Relaxed structures from a DFT study of the gas-phase ligand exchange AlH(CH3)2 + AlCl3 → AlH(CH3)Cl + Al(CH3)Cl2

They can include metastable forms and fragments. Learned potentials proposed many of the starting structures.

A free molecule (1 Al, 1 C, 1 Cl and 4 H atoms, singlet), relaxed in ωB97X-D3(BJ):
7
pbc="F F F"
Al 0.897 0.228 0.404
C -0.745 -0.202 -0.528
H -1.148 -1.168 -0.177
H -0.612 -0.263 -1.62
H -1.52 0.554 -0.318
Cl 0.826 0.364 2.502
H 2.302 0.487 -0.263

The products' complex (2 Al, 2 C, 3 Cl and 7 H atoms, singlet), relaxed in ωB97X-D3(BJ):
14
pbc="F F F"
Al 1.044 0.671 -0.628
C -0.841 -1.412 2.386
H 0.18 -1.248 2.767
H -1.545 -0.894 3.058
H -1.057 -2.492 2.449
C 0.788 1.549 -2.322
H 1.583 1.269 -3.034
H -0.18 1.269 -2.767
H 0.812 2.645 -2.212
H -0.338 0.783 0.375
Al -1.005 -0.78 0.576
Cl -2.777 -0.759 -0.548
Cl 2.673 0.971 0.662
Cl 0.663 -1.572 -0.76
